Relaxed point defects in InPO4 (Cmcm)

Each is one defect in a periodic cell, named by the atoms that it adds and removes. Nearby atoms may have rearranged, and its site needn't be the most stable one. Unless it was free, the lattice is the bulk crystal's, which may come from another functional.

P in place of one O atom (In16O63P17, charge +2, atomic moments summing to 0.6 μB), loosely relaxed in r2SCAN:
96
Lattice="10.6679 0 0 5.334 -8.0273 -6.8128 5.334 8.0273 -6.8128" pbc="T T T"
In 15.993 -0.013 -13.549
O 19.988 -0.338 -11.959
P 13.364 -1.176 -11.869
P 18.674 -1.208 -11.925
O 14.624 -0.26 -11.882
O 12.09 -0.249 -11.869
O 17.44 -0.239 -11.909
O 10.568 2.034 -10.861
O 16.011 2.072 -10.671
O 13.353 -1.967 -10.59
O 18.666 -1.988 -10.633
In 10.639 0.001 -10.224
In 16.036 0.031 -10.192
In 13.306 3.997 -10.232
O 10.675 -2.06 -9.82
O 15.982 -2.02 -9.792
O 8.028 2.013 -9.821
O 13.248 1.959 -9.848
O 9.276 0.281 -8.551
O 14.694 4.139 -8.57
O 9.392 -3.771 -8.541
O 11.93 -3.798 -8.54
O 17.249 -3.728 -8.497
P 10.656 -2.853 -8.545
P 16 -2.781 -8.493
O 12.038 0.249 -8.549
O 6.733 0.313 -8.521
O 14.604 0.307 -8.542
P 8.011 1.214 -8.536
P 13.306 1.175 -8.549
O 17.257 4.146 -8.519
O 11.906 4.308 -8.537
O 9.365 4.358 -8.538
P 15.969 5.02 -8.534
P 10.655 5.245 -8.501
O 14.711 -3.707 -8.445
O 13.29 1.965 -7.262
O 7.729 -6.055 -7.217
O 13.918 -6.038 -7.241
O 10.702 -2.083 -7.241
O 16.013 -1.979 -7.218
O 8.035 1.986 -7.24
O 15.946 5.698 -7.174
O 10.653 5.995 -7.188
P 15.613 -5.986 -7.073
In 8.053 -3.965 -6.858
In 13.17 -3.756 -6.822
In 10.649 -0.008 -6.839
In 5.342 0.056 -6.804
In 8.028 4.013 -6.793
In 13.298 3.985 -6.809
In 5.519 7.645 -6.801
O 13.383 -1.771 -6.454
O 10.727 -5.962 -6.437
O 7.988 -1.94 -6.422
O 10.646 2.019 -6.378
O 5.351 2.077 -6.373
O 13.299 6.027 -6.398
O 7.962 6.077 -6.36
O 9.356 -4.306 -5.156
O 6.531 -4.208 -5.194
P 10.656 -5.175 -5.145
P 5.209 -4.979 -5.14
O 11.911 -4.222 -5.146
O 14.622 -4.093 -5.106
P 7.995 -1.178 -5.113
P 13.357 -1.067 -5.111
O 9.294 -0.303 -5.105
O 6.743 -0.242 -5.077
O 12.064 -0.194 -5.124
O 14.619 -0.16 -5.063
P 10.66 2.79 -5.081
P 5.341 2.876 -5.093
O 9.394 3.721 -5.077
O 11.929 3.707 -5.091
O 4.049 3.752 -5.097
O 6.615 3.788 -5.097
O 7.992 -2.012 -3.852
O 13.318 -1.925 -3.872
O 10.658 1.99 -3.795
O 5.375 2.103 -3.786
In 10.727 -0.094 -3.455
In 13.254 -3.953 -3.374
In 5.325 0.086 -3.376
In 8.018 4.02 -3.422
In 13.302 3.993 -3.424
O 2.64 1.953 -2.96
O 10.681 -2.134 -2.947
O 5.344 -1.925 -2.936
O 8.076 1.981 -2.939
O 9.25 0.038 -1.833
O 1.481 0.092 -1.757
P 8.129 1.067 -1.769
P 2.633 1.152 -1.684
O 3.984 0.382 -1.601
O 6.775 0.432 -1.516

P in place of one O atom (In16O63P17, charge +4, atomic moments summing to 0.6 μB), loosely relaxed in r2SCAN:
96
Lattice="10.6679 0 0 5.334 -8.0273 -6.8128 5.334 8.0273 -6.8128" pbc="T T T"
P 13.361 -1.134 -11.918
P 18.687 -1.127 -11.89
O 12.084 -0.203 -11.925
O 14.643 -0.214 -11.918
O 17.403 -0.213 -11.903
O 19.947 -0.166 -11.882
O 10.963 2.364 -10.829
O 13.402 -1.925 -10.626
O 18.65 -1.943 -10.617
O 16.036 2.025 -10.562
In 10.723 0.162 -10.257
In 16.017 -0.037 -10.22
In 7.945 4.073 -10.135
In 13.483 3.98 -9.976
O 10.691 -1.89 -9.872
O 13.384 1.932 -9.813
O 8.064 2.002 -9.814
O 16.031 -2.038 -9.629
O 9.526 -3.828 -8.808
P 10.688 -2.768 -8.678
O 11.99 -3.61 -8.611
P 16.051 -3.05 -8.553
O 9.315 0.306 -8.552
O 14.769 -3.861 -8.477
O 14.62 0.22 -8.495
O 6.75 0.273 -8.491
O 12.074 0.275 -8.538
P 8.032 1.213 -8.517
P 13.359 1.168 -8.501
O 6.633 4.298 -8.462
O 9.412 4.293 -8.518
O 11.955 4.281 -8.5
P 10.679 5.203 -8.527
O 6.7 -3.808 -8.45
O 14.788 4.258 -8.378
P 16.035 5.203 -8.431
O 10.43 -2.145 -7.295
O 10.7 6.028 -7.27
O 7.892 -6.108 -7.182
O 13.244 -6.063 -7.222
O 8.009 1.995 -7.229
O 13.375 1.986 -7.239
O 16.032 -2.253 -7.065
O 16.042 5.98 -7.148
In 8.741 -4.287 -6.977
In 13.096 -4.035 -6.858
In 10.701 -0.049 -6.874
In 10.706 -7.999 -6.799
In 15.97 0.28 -6.846
In 8.026 4.047 -6.785
In 15.971 7.991 -6.808
In 13.322 4.052 -6.749
O 5.269 -5.919 -6.56
O 13.301 -1.997 -6.464
O 5.376 2.249 -6.46
O 10.54 -5.837 -6.362
O 10.651 1.971 -6.413
O 8.028 6.095 -6.384
O 13.378 6.115 -6.367
O 7.61 -2.494 -6.048
P 6.023 -2.89 -5.763
P 5.123 -5.14 -5.313
O 14.519 -4.314 -5.19
P 13.327 -1.188 -5.18
O 9.251 -0.55 -5.24
O 12.043 -0.294 -5.156
O 14.631 -0.297 -5.214
O 6.696 -0.397 -5.148
P 10.65 2.767 -5.136
P 5.348 2.925 -5.102
O 9.412 3.719 -5.123
O 11.918 3.693 -5.119
O 4.056 3.801 -5.077
O 6.609 3.835 -5.06
P 10.665 -5.169 -4.984
O 9.345 -4.266 -4.951
O 11.878 -4.215 -5.032
P 7.958 -1.245 -4.93
O 13.373 -1.951 -3.878
O 5.34 2.002 -3.909
O 10.634 1.969 -3.849
O 7.962 -1.994 -3.64
In 8.049 4.036 -3.454
In 13.283 3.999 -3.477
In 5.212 0.016 -3.368
In 10.713 -0.037 -3.382
O 5.343 -2.055 -3.036
O 7.985 2.007 -2.987
O 10.645 -2.063 -2.93
O 2.64 1.961 -2.948
O 1.373 0.215 -1.68
O 3.922 0.279 -1.651
O 6.687 0.285 -1.737
O 9.252 0.286 -1.702
P 2.62 1.141 -1.684
P 7.97 1.188 -1.72

P in place of one In atom (In15O64P17, charge +2), loosely relaxed in r2SCAN:
96
Lattice="10.6679 0 0 5.334 -8.0273 -6.8128 5.334 8.0273 -6.8128" pbc="T T T"
O 11.892 -0.292 -12.318
O 20.115 -0.294 -12.314
P 13.265 -1.193 -12.128
P 18.741 -1.192 -12.128
O 14.497 -0.243 -12.017
O 17.509 -0.24 -12.017
O 13.123 -1.912 -10.812
O 18.882 -1.911 -10.811
O 10.668 1.849 -10.679
O 16.002 2.025 -10.654
In 16.004 0.002 -10.26
In 10.667 -0.131 -10.24
O 10.669 -2.123 -9.856
O 16.002 -2.035 -9.871
O 7.989 1.998 -9.797
O 13.345 1.999 -9.798
O 14.72 -3.708 -8.553
O 17.287 -3.705 -8.551
P 16.002 -2.806 -8.561
O 6.728 0.249 -8.553
O 9.275 0.248 -8.551
O 12.063 0.247 -8.553
O 14.609 0.251 -8.555
O 9.392 -3.778 -8.536
O 11.948 -3.776 -8.536
P 10.669 -2.872 -8.539
P 8 1.156 -8.537
P 13.337 1.157 -8.539
O 9.399 4.261 -8.539
O 11.937 4.261 -8.539
P 10.669 5.183 -8.517
P 16.004 5.409 -8.475
O 6.585 4.507 -8.407
O 14.754 4.508 -8.408
O 10.667 -2.044 -7.279
O 16 -2.018 -7.274
O 8 1.928 -7.233
O 13.338 1.928 -7.234
O 10.67 5.977 -7.232
O 16.004 6.406 -7.221
O 8.018 -6.01 -7.077
O 13.318 -6.008 -7.078
In 8.024 -3.949 -6.816
In 13.316 -3.947 -6.816
In 10.67 0.003 -6.818
In 16.001 0.001 -6.817
In 8.024 3.944 -6.815
In 13.312 3.945 -6.817
O 8.019 6.006 -6.557
O 13.319 6.006 -6.556
O 5.333 -6.402 -6.414
O 10.667 -5.976 -6.402
O 7.996 -1.933 -6.397
O 13.337 -1.93 -6.399
O 5.334 2.02 -6.361
O 10.669 2.048 -6.355
P 5.334 -5.409 -5.157
O 6.583 -4.508 -5.224
O 14.752 -4.508 -5.225
P 10.668 -5.183 -5.115
O 9.4 -4.261 -5.093
O 11.937 -4.261 -5.094
P 7.999 -1.156 -5.096
P 13.337 -1.156 -5.095
O 6.727 -0.25 -5.081
O 9.275 -0.247 -5.084
O 12.061 -0.249 -5.082
O 14.608 -0.25 -5.08
P 5.333 2.806 -5.073
P 10.669 2.871 -5.092
O 4.049 3.707 -5.081
O 6.615 3.709 -5.081
O 9.39 3.776 -5.095
O 11.946 3.778 -5.095
O 7.994 -1.995 -3.834
O 13.346 -1.998 -3.836
O 5.334 2.035 -3.763
O 10.67 2.12 -3.778
In 8.001 -4.012 -3.409
In 13.335 -4.014 -3.41
In 5.334 -0.003 -3.375
In 10.665 0.131 -3.395
In 8.001 4.014 -3.411
In 13.334 4.016 -3.41
O 5.336 -2.026 -2.98
O 10.671 -1.852 -2.954
O 2.457 1.915 -2.822
O 8.211 1.913 -2.822
O 3.828 0.24 -1.618
O 6.839 0.241 -1.618
P 2.596 1.191 -1.508
P 8.071 1.191 -1.507
O 1.221 0.294 -1.319
O 9.445 0.292 -1.321
In 5.334 0 -0.004
P 10.668 0.002 -0.004

P in place of one In atom (In15O64P17, charge +1, atomic moments summing to 0.9 μB), loosely relaxed in r2SCAN:
96
Lattice="10.6679 0 0 5.334 -8.0273 -6.8128 5.334 8.0273 -6.8128" pbc="T T T"
O 11.975 -0.299 -12.123
O 20.031 -0.299 -12.12
P 13.305 -1.195 -12.031
P 18.701 -1.195 -12.029
O 14.555 -0.258 -11.969
O 17.451 -0.255 -11.969
O 13.237 -1.95 -10.724
O 18.766 -1.951 -10.724
O 10.669 1.933 -10.651
O 16.003 2.033 -10.64
In 10.67 -0.079 -10.25
In 16.004 -0.004 -10.248
O 10.667 -2.086 -9.841
O 16.002 -2.041 -9.837
O 7.989 1.99 -9.802
O 13.346 1.99 -9.803
O 9.395 -3.759 -8.532
O 11.943 -3.757 -8.531
O 14.726 -3.728 -8.531
O 17.28 -3.727 -8.53
P 10.668 -2.85 -8.536
P 16.003 -2.821 -8.538
O 6.728 0.258 -8.538
O 9.275 0.258 -8.543
O 12.063 0.258 -8.542
O 14.609 0.258 -8.539
P 8 1.165 -8.532
P 13.337 1.166 -8.533
O 9.399 4.269 -8.537
O 11.937 4.267 -8.538
P 10.668 5.188 -8.527
P 16.002 5.342 -8.49
O 14.743 4.437 -8.439
O 17.262 4.436 -8.439
O 10.667 -2.037 -7.265
O 16.002 -2.026 -7.253
O 8.025 -6.019 -7.155
O 13.31 -6.018 -7.156
O 8.002 1.949 -7.237
O 13.338 1.95 -7.238
O 10.67 5.981 -7.242
O 16.003 6.29 -7.236
In 8.026 -3.973 -6.817
In 13.314 -3.971 -6.819
In 10.668 -0.001 -6.817
In 16.001 0 -6.816
In 8.023 3.971 -6.814
In 13.312 3.973 -6.816
O 8.027 6.018 -6.479
O 13.312 6.019 -6.478
O 5.335 -6.293 -6.395
O 10.666 -5.979 -6.393
O 7.999 -1.951 -6.395
O 13.334 -1.949 -6.397
O 5.334 2.027 -6.381
O 10.669 2.037 -6.37
O 4.075 -4.439 -5.194
O 6.594 -4.438 -5.194
P 5.335 -5.343 -5.142
P 10.668 -5.187 -5.107
O 9.4 -4.267 -5.095
O 11.938 -4.268 -5.097
P 7.999 -1.165 -5.101
P 13.335 -1.166 -5.101
O 6.727 -0.259 -5.095
O 9.274 -0.257 -5.092
O 12.06 -0.26 -5.09
O 14.607 -0.257 -5.095
P 5.334 2.821 -5.096
P 10.669 2.849 -5.098
O 4.056 3.727 -5.102
O 6.61 3.729 -5.102
O 9.394 3.756 -5.102
O 11.942 3.759 -5.103
O 7.992 -1.988 -3.83
O 13.348 -1.991 -3.832
O 5.336 2.041 -3.797
O 10.671 2.085 -3.793
In 8.001 -4.013 -3.411
In 13.335 -4.014 -3.411
In 5.332 0.003 -3.387
In 10.665 0.078 -3.381
In 8.001 4.014 -3.411
In 13.335 4.014 -3.411
O 5.335 -2.034 -2.995
O 10.669 -1.934 -2.981
O 2.572 1.952 -2.909
O 8.1 1.951 -2.911
O 3.886 0.257 -1.665
O 6.779 0.259 -1.666
P 2.636 1.195 -1.604
P 8.031 1.195 -1.604
O 1.307 0.299 -1.513
O 9.36 0.299 -1.512
P 0.002 -0.001 -0.002
In 5.335 0.001 -0.004

In in place of one O atom (In17O63P16, charge +1), loosely relaxed in r2SCAN:
96
Lattice="10.6679 0 0 5.334 -8.0273 -6.8128 5.334 8.0273 -6.8128" pbc="T T T"
In 16.003 0.002 -13.566
P 18.653 -1.194 -11.851
O 14.62 -0.27 -11.871
O 17.392 -0.264 -11.874
P 13.355 -1.193 -11.848
O 12.085 -0.295 -11.835
O 19.927 -0.3 -11.839
O 10.664 2.111 -10.835
O 13.388 -1.985 -10.557
O 18.618 -1.984 -10.56
O 16.001 2.021 -10.601
In 8.045 -4.014 -10.214
In 13.29 -4.015 -10.215
In 16.007 -0.015 -10.176
In 10.668 0.088 -10.227
In 8.019 4.043 -10.163
In 13.319 4.042 -10.162
O 16.004 -2.08 -9.762
O 10.668 -1.996 -9.773
O 8.028 1.985 -9.789
O 13.303 1.985 -9.789
O 9.402 -3.74 -8.507
O 11.935 -3.738 -8.506
P 10.668 -2.804 -8.508
P 16.002 -2.816 -8.459
O 6.739 0.274 -8.502
O 9.291 0.28 -8.521
O 12.047 0.277 -8.521
O 14.601 0.277 -8.505
P 8.013 1.188 -8.506
P 13.324 1.187 -8.507
O 14.718 4.159 -8.503
O 17.288 4.164 -8.503
O 9.401 4.303 -8.464
O 11.938 4.304 -8.464
P 16.002 5.043 -8.495
P 10.669 5.218 -8.462
O 14.784 -3.84 -8.42
O 17.221 -3.838 -8.417
In 16.002 -5.762 -7.559
O 7.772 -6.034 -7.363
O 13.566 -6.033 -7.364
O 10.667 -2.056 -7.195
O 16 -2.005 -7.203
O 8.023 1.962 -7.208
O 13.313 1.96 -7.208
O 16.001 5.748 -7.153
O 10.668 6.005 -7.174
In 8.148 -3.979 -6.758
In 13.19 -3.976 -6.758
In 10.669 0.012 -6.824
In 5.335 0.053 -6.799
In 8.023 3.997 -6.771
In 13.316 3.995 -6.771
In 5.342 7.747 -6.796
O 10.665 -5.965 -6.372
O 7.996 -1.939 -6.421
O 13.335 -1.936 -6.423
O 5.333 2.088 -6.415
O 10.666 2.02 -6.287
O 8.004 6.039 -6.323
O 13.33 6.036 -6.325
P 5.333 -4.932 -5.184
P 10.667 -5.205 -5.059
O 9.403 -4.288 -5.056
O 11.933 -4.291 -5.058
O 4.01 -4.082 -5.062
O 6.661 -4.091 -5.064
P 8.002 -1.163 -5.119
P 13.334 -1.161 -5.12
O 6.729 -0.253 -5.108
O 9.282 -0.263 -5.133
O 12.058 -0.256 -5.134
O 14.61 -0.256 -5.108
P 5.334 2.858 -5.115
O 4.067 3.772 -5.103
O 6.602 3.772 -5.103
P 10.667 2.82 -5.01
O 9.398 3.732 -5.03
O 11.937 3.731 -5.031
O 8.02 -1.958 -3.839
O 13.31 -1.957 -3.84
O 5.334 2.046 -3.843
O 10.667 2.028 -3.702
In 10.67 -0.111 -3.447
In 5.336 0.01 -3.412
O 2.722 1.981 -3.066
O 7.941 1.981 -3.067
O 10.665 -2.143 -2.932
O 5.334 -2.013 -2.934
O 1.583 0.078 -1.961
O 9.09 0.083 -1.96
P 2.694 1.128 -1.82
P 7.975 1.129 -1.82
O 4.031 0.376 -1.658
O 6.64 0.374 -1.657

In in place of one O atom (In17O63P16, charge +3), loosely relaxed in r2SCAN:
96
Lattice="10.6679 0 0 5.334 -8.0273 -6.8128 5.334 8.0273 -6.8128" pbc="T T T"
In 16 -0.027 -13.543
P 13.352 -1.198 -11.898
P 18.652 -1.198 -11.901
O 12.052 -0.296 -11.932
O 14.595 -0.261 -11.894
O 17.41 -0.26 -11.897
O 19.952 -0.295 -11.931
O 10.67 1.972 -11.036
O 13.341 -1.97 -10.603
O 18.663 -1.972 -10.607
O 16.001 2.058 -10.613
In 16.002 0.046 -10.18
In 10.668 0.061 -10.2
In 8.065 3.975 -10.229
In 13.273 3.975 -10.229
O 10.669 -2.006 -9.819
O 16.003 -2.014 -9.82
O 8.098 1.937 -9.817
O 13.236 1.937 -9.816
O 9.405 -3.74 -8.551
P 10.669 -2.807 -8.551
O 14.714 4.111 -8.59
O 17.294 4.114 -8.589
O 14.784 -3.788 -8.494
O 17.223 -3.785 -8.494
O 11.935 -3.737 -8.549
P 16.003 -2.749 -8.522
O 9.301 0.24 -8.5
O 12.034 0.241 -8.499
O 6.74 0.292 -8.506
O 14.595 0.291 -8.506
P 8.034 1.169 -8.511
P 13.302 1.169 -8.51
O 9.404 4.292 -8.504
O 11.934 4.293 -8.503
P 16.003 4.965 -8.525
P 10.669 5.214 -8.479
In 16.003 -5.632 -7.96
O 7.865 -5.921 -7.232
O 13.47 -5.923 -7.227
O 10.667 -2.085 -7.22
O 16.002 -1.986 -7.239
O 8.065 1.96 -7.222
O 13.272 1.96 -7.221
O 10.668 5.977 -7.175
O 16.002 5.568 -7.119
In 8.194 -3.871 -6.783
In 13.147 -3.871 -6.782
In 10.667 -0.026 -6.795
In 5.335 0.051 -6.794
In 8.021 3.983 -6.808
In 13.318 3.984 -6.809
In 5.333 7.521 -6.713
O 10.665 -5.979 -6.384
O 7.988 -1.861 -6.423
O 13.347 -1.859 -6.426
O 5.334 2.069 -6.402
O 7.987 6.03 -6.374
O 13.35 6.032 -6.378
O 10.666 1.93 -6.114
P 5.336 -5.081 -5.366
O 6.623 -4.214 -5.248
O 14.716 -4.213 -5.246
P 10.668 -5.19 -5.087
O 9.407 -4.264 -5.08
O 11.931 -4.268 -5.08
P 7.982 -1.149 -5.082
P 13.354 -1.149 -5.085
O 9.279 -0.266 -5.051
O 12.058 -0.265 -5.052
O 6.726 -0.229 -5.061
O 14.611 -0.229 -5.061
P 5.335 2.842 -5.107
O 4.06 3.748 -5.111
O 6.61 3.748 -5.11
O 9.396 3.719 -4.986
O 11.94 3.719 -4.988
P 10.668 2.829 -4.92
O 7.993 -2.01 -3.842
O 13.342 -2.011 -3.846
O 5.336 2.061 -3.806
O 10.669 2.085 -3.534
In 10.668 -0.103 -3.436
In 5.335 0.027 -3.379
In 2.746 4.01 -3.432
In 7.924 4.011 -3.431
O 2.662 1.956 -2.951
O 5.334 -1.985 -2.932
O 8.006 1.957 -2.947
O 10.667 -2.06 -2.837
O 3.909 0.287 -1.59
O 6.76 0.286 -1.588
O 1.301 0.38 -1.588
O 9.369 0.382 -1.587
P 2.686 1.21 -1.643
P 7.982 1.21 -1.641

In in place of one O atom (In17O63P16, charge +5), loosely relaxed in r2SCAN:
96
Lattice="10.6679 0 0 5.334 -8.0273 -6.8128 5.334 8.0273 -6.8128" pbc="T T T"
O 12.138 -0.322 -11.961
O 17.354 -0.066 -11.956
P 13.432 -1.229 -11.938
P 18.674 -0.859 -11.949
O 14.677 -0.277 -11.943
O 19.872 0.362 -11.944
P 9.867 1.94 -11.912
O 18.828 -1.636 -10.668
O 13.416 -1.969 -10.618
O 10.671 1.899 -10.645
O 15.964 2.075 -10.611
In 18.665 -3.771 -10.264
In 15.99 0.01 -10.213
In 11.02 -0.086 -10.119
In 18.383 3.934 -10.128
In 13.585 4.037 -10.019
O 10.711 -2.078 -9.871
O 16.074 -2.029 -9.763
O 8.017 1.908 -9.835
O 13.301 2 -9.779
O 11.874 -3.86 -8.619
P 10.698 -2.835 -8.57
O 9.354 0.216 -8.566
O 9.396 4.242 -8.62
O 11.968 4.252 -8.568
P 10.672 5.107 -8.646
O 6.622 -3.727 -8.456
O 9.348 -3.628 -8.541
P 15.997 -2.854 -8.511
O 6.797 0.194 -8.526
O 14.69 0.384 -8.481
P 8.077 1.11 -8.541
O 14.718 -3.715 -8.445
O 12.199 0.256 -8.396
P 13.394 1.273 -8.442
O 6.601 4.211 -8.362
P 16.066 5.203 -8.396
O 14.771 4.34 -8.313
O 10.708 6.064 -7.491
O 7.849 -6.248 -7.285
O 10.814 -2.066 -7.273
O 8.051 1.906 -7.253
O 13.375 -6.139 -7.215
O 16.018 -1.955 -7.221
O 13.39 2.109 -7.2
O 16.112 6.076 -7.179
In 8.138 -4.244 -6.942
In 13.023 -4.146 -6.892
In 10.657 -0.002 -6.857
In 5.426 0.246 -6.875
In 8.104 3.948 -6.786
In 13.311 4.18 -6.731
O 5.332 -6.061 -6.378
O 10.568 -5.932 -6.432
O 10.731 2.022 -6.427
O 5.348 2.199 -6.382
O 8.13 6.01 -6.41
O 13.485 6.345 -6.384
O 13.589 -2.24 -6.229
O 7.319 -2.711 -5.664
O 9.184 -0.75 -5.355
In 5.034 -2.674 -5.26
O 12.062 -0.439 -5.17
P 10.575 -5.207 -5.104
O 14.482 -4.667 -5.096
O 9.249 -4.343 -5.094
O 11.793 -4.227 -5.112
P 13.335 -1.268 -5.051
O 4.015 -0.431 -5.092
O 6.681 -0.434 -5.075
P 10.722 2.774 -5.114
P 5.355 2.994 -5.092
O 9.446 3.677 -5.087
O 11.948 3.773 -5.079
O 4.089 3.915 -5.084
O 6.656 3.852 -5.104
P 7.884 -1.42 -4.902
O 10.73 1.881 -3.897
O 13.411 -2.079 -3.773
O 5.361 2.159 -3.834
O 8.066 -1.883 -3.475
In 10.567 -0.152 -3.491
In 5.437 0.169 -3.377
In 8.057 3.991 -3.428
O 5.376 -2.171 -3.232
O 10.753 -2.17 -2.959
O 8.062 1.949 -2.983
O 2.744 2.178 -3.005
O 12.194 0.183 -2.032
P 2.706 1.193 -1.888
O 4.017 0.344 -1.817
O 6.795 0.226 -1.722
O 9.379 0.248 -1.718
P 8.087 1.121 -1.719
In 0.435 0.048 -0.217
In 5.32 0.02 -0.055

In in place of one O atom (In17O63P16, charge -1), loosely relaxed in r2SCAN:
96
Lattice="10.6679 0 0 5.334 -8.0273 -6.8128 5.334 8.0273 -6.8128" pbc="T T T"
In 15.999 0.028 -13.579
O 17.351 -0.253 -11.865
O 14.651 -0.244 -11.861
P 13.362 -1.126 -11.778
P 18.642 -1.131 -11.772
O 9.172 -0.189 -11.605
O 12.158 -0.19 -11.619
O 16.003 2.104 -10.624
O 13.437 -1.996 -10.548
O 18.561 -2.001 -10.543
O 10.666 2.243 -10.461
In 16.005 0.096 -10.161
In 8.112 3.964 -10.23
In 13.229 3.963 -10.229
In 10.67 0.149 -10.115
O 15.999 -1.927 -9.772
O 8.021 1.932 -9.771
O 13.313 1.932 -9.771
O 10.664 -1.958 -9.738
O 14.699 4.108 -8.633
O 17.305 4.102 -8.642
O 9.402 -3.744 -8.524
O 11.935 -3.741 -8.526
O 14.713 -3.612 -8.511
O 17.291 -3.613 -8.512
P 10.667 -2.817 -8.503
P 16.002 -2.716 -8.495
P 16.005 4.964 -8.549
P 10.67 5.216 -8.458
O 6.724 0.307 -8.448
O 9.264 0.278 -8.411
O 12.076 0.275 -8.412
O 14.617 0.31 -8.449
P 8.006 1.204 -8.449
P 13.332 1.203 -8.448
O 9.388 4.324 -8.445
O 11.95 4.32 -8.448
In 16.005 -5.951 -7.66
O 7.905 -6.102 -7.343
O 13.44 -6.094 -7.349
O 10.668 -2.08 -7.179
O 16.004 -1.963 -7.193
O 7.995 2.039 -7.194
O 13.342 2.036 -7.193
O 10.677 6.024 -7.182
O 16.017 5.45 -7.113
In 8.05 -4.015 -6.821
In 13.282 -4.011 -6.822
In 10.669 -0.031 -6.754
In 5.337 0.066 -6.766
In 7.918 4.1 -6.808
In 13.411 4.096 -6.806
In 5.317 7.567 -6.668
O 10.668 2.04 -6.466
O 10.672 -5.957 -6.389
O 7.993 -1.968 -6.408
O 13.343 -1.966 -6.409
O 5.334 2.112 -6.403
O 7.923 6.145 -6.286
O 13.432 6.141 -6.28
P 10.667 2.839 -5.186
O 9.4 3.761 -5.164
O 11.937 3.757 -5.161
P 5.333 -5.249 -5.114
P 10.669 -5.149 -5.107
O 4.032 -4.285 -5.137
O 6.633 -4.285 -5.134
O 9.39 -4.261 -5.117
O 11.944 -4.255 -5.117
P 8.003 -1.205 -5.105
P 13.336 -1.202 -5.106
O 6.743 -0.266 -5.095
O 9.284 -0.313 -5.088
O 12.056 -0.308 -5.089
O 14.596 -0.264 -5.097
P 5.334 2.874 -5.095
O 4.065 3.784 -5.076
O 6.603 3.784 -5.076
O 5.333 2.029 -3.852
O 10.664 2.013 -3.921
O 7.975 -2.025 -3.843
O 13.365 -2.022 -3.844
In 5.335 -0.017 -3.424
In 10.671 -0.04 -3.361
In 8.039 4.018 -3.419
In 13.298 4.012 -3.417
O 2.747 2.003 -3.066
O 7.917 2.01 -3.07
O 10.666 -2.092 -2.879
O 5.336 -2.048 -2.95
O 1.669 0.045 -2.037
O 8.998 0.052 -2.044
P 2.73 1.118 -1.837
P 7.937 1.125 -1.841
O 4.068 0.349 -1.706
O 6.6 0.358 -1.705

In in place of one O atom (In17O63P16, charge -3), loosely relaxed in r2SCAN:
96
Lattice="10.6679 0 0 5.334 -8.0273 -6.8128 5.334 8.0273 -6.8128" pbc="T T T"
In 10.661 -0.011 -13.602
P 13.319 -1.211 -11.931
P 18.668 -1.218 -11.913
O 12.056 -0.297 -11.922
O 14.576 -0.287 -11.946
O 17.403 -0.304 -11.916
O 19.939 -0.303 -11.904
O 13.306 -2.016 -10.652
O 18.67 -2.022 -10.636
O 10.666 2.021 -10.644
O 16.086 1.973 -10.635
In 13.186 3.878 -10.254
In 10.713 0.006 -10.204
In 15.958 -0.044 -10.218
In 18.584 4.014 -10.191
O 15.916 -2.115 -10.065
O 10.685 -2.049 -9.836
O 13.374 1.724 -9.81
O 8.004 1.985 -9.777
O 17.094 -3.915 -8.819
P 15.956 -2.891 -8.76
O 11.877 -3.895 -8.636
O 9.354 -3.726 -8.576
O 14.615 -3.675 -8.571
P 10.662 -2.899 -8.589
O 9.267 0.234 -8.582
O 6.712 0.273 -8.544
P 13.339 1.036 -8.479
P 8 1.146 -8.533
O 17.222 4.245 -8.497
O 14.708 4.276 -8.473
P 15.96 5.182 -8.497
O 14.607 0.106 -8.449
O 12.037 0.165 -8.424
O 9.267 4.309 -8.402
P 10.612 5.095 -8.214
O 11.731 4.063 -8.112
O 16.139 -1.994 -7.564
O 8.201 -6.125 -7.265
O 13.427 -6.053 -7.307
O 10.841 -2.161 -7.28
O 8.055 1.918 -7.236
O 13.39 1.891 -7.239
O 16.002 5.983 -7.213
O 10.571 5.938 -6.956
In 13.128 -4.059 -6.842
In 7.91 -3.984 -6.769
In 10.503 -0.131 -6.786
In 5.365 -0.037 -6.777
In 7.913 3.941 -6.784
In 13.369 3.943 -6.802
O 5.4 -6.02 -6.376
O 10.887 -6.037 -6.373
O 13.51 -2.062 -6.374
O 8.446 -1.28 -6.41
O 10.777 1.947 -6.367
O 5.294 2.078 -6.445
O 7.945 5.997 -6.383
O 13.351 6.017 -6.387
O 6.907 0.345 -5.287
O 14.488 -0.124 -5.161
P 5.128 -5.174 -5.116
P 10.684 -5.233 -5.096
O 14.259 -4.765 -5.135
O 9.402 -4.446 -5.147
O 11.834 -4.172 -5.058
In 6.009 -2.795 -5.097
P 13.374 -1.202 -5.132
P 8.146 -0.59 -5.09
O 12 -0.472 -5.14
P 5.308 2.77 -5.103
P 10.717 2.787 -5.12
O 9.394 3.64 -5.147
O 4.058 3.714 -5.078
O 6.583 3.695 -5.084
O 11.951 3.75 -5.145
O 9.44 0.246 -4.902
O 13.477 -1.984 -3.829
O 7.906 -1.328 -3.808
O 5.301 1.952 -3.841
O 10.788 2.111 -3.768
In 5.536 -0.179 -3.526
In 8.02 3.947 -3.45
In 13.303 3.933 -3.422
In 10.823 0.041 -3.34
O 10.678 -2.038 -2.961
O 2.696 1.871 -3.016
O 8.028 1.906 -3.035
O 5.431 -2.101 -2.646
O 4.039 0.173 -1.783
O 1.488 0.203 -1.654
O 6.771 0.245 -1.686
O 9.332 0.245 -1.706
P 2.786 1.105 -1.715
P 8.049 1.134 -1.738
In 5.347 -0.018 -0.027
